Computed properties of MgCuGaTe3 (Cm)

This crystal was modelled from MgCuInTe3 (Cm; itself a constructed crystal) by replacing In by Ga.

Method
We optimised the atoms and lattice with plane-wave HSE06 in our DFT code, keeping the symmetry. For comparison we relaxed it with r2SCAN (our DFT code) and the machine-learned potential PET-OMat-S+D3(BJ).

Computing times, on virtual CPUs of a shared Intel Xeon server
Method | k-points | One run
HSE06 (our DFT code) | 4×4×3 | 4.1 min on 1 CPU
r2SCAN (our DFT code) | 6×6×4 | 3 min on 1 CPU
rSCAN (GPAW) | 6×6×4 | not given
B1WC (VASP) | 3×3×2 | not given
PET-OMat-S+D3(BJ) | n/a | under 1 s on 1 CPU
One run is the wall time to compute the 6-atom cell from scratch, at fixed geometry with those k-points, plus any analysis of its bands, orbitals and charges, which differs between methods. Semilocal runs correct the energies, forces and stresses of HSE06 (our DFT code) for a coarse k-mesh, and a single run's time leaves them out.

Spin-orbit coupling is left out of the properties listed below, though the crystal holds Te. The HSE06 k-mesh is coarse, which can put its gap about 0.05 eV off.

Structure
The crystal is monoclinic, Cm (No. 8), with a = 14.509 Å, b = 4.361 Å, c = 6.229 Å, β = 115.3°. Its sites are Mg 2a (0.3363, 0, 0.322); Cu 2a (0.0039, 0, 0.002); Ga 2a (0.6640, 0, 0.636); Te 2a (0.1587, 0, 0.887), 2a (0.5065, 0, 0.227), 2a (0.8375, 0, 0.599).

Stability
At 0 K, PBEsol in our DFT code finds no imaginary vibration at the zone centre.

Properties
Band gap (eV): HSE06 gives 1.23, r2SCAN gives 0.65
Formation energy (eV/atom): HSE06 gives −0.602, r2SCAN gives −0.547, PET-OMat-S+D3(BJ) gives −0.375
Volume per atom (Å³): HSE06 gives 29.68, r2SCAN gives 29.46, PET-OMat-S+D3(BJ) gives 28.88
Bulk modulus (GPa): HSE06 gives 45, r2SCAN gives 47, PET-OMat-S+D3(BJ) gives 48
Shear modulus (GPa): HSE06 gives 20, r2SCAN gives 20, PET-OMat-S+D3(BJ) gives 17
Debye temperature from elasticity (K): HSE06 gives 214, r2SCAN gives 216, PET-OMat-S+D3(BJ) gives 200

All-electron PBEsol in the program FLEUR disagrees on the band gap, giving 0.28 eV.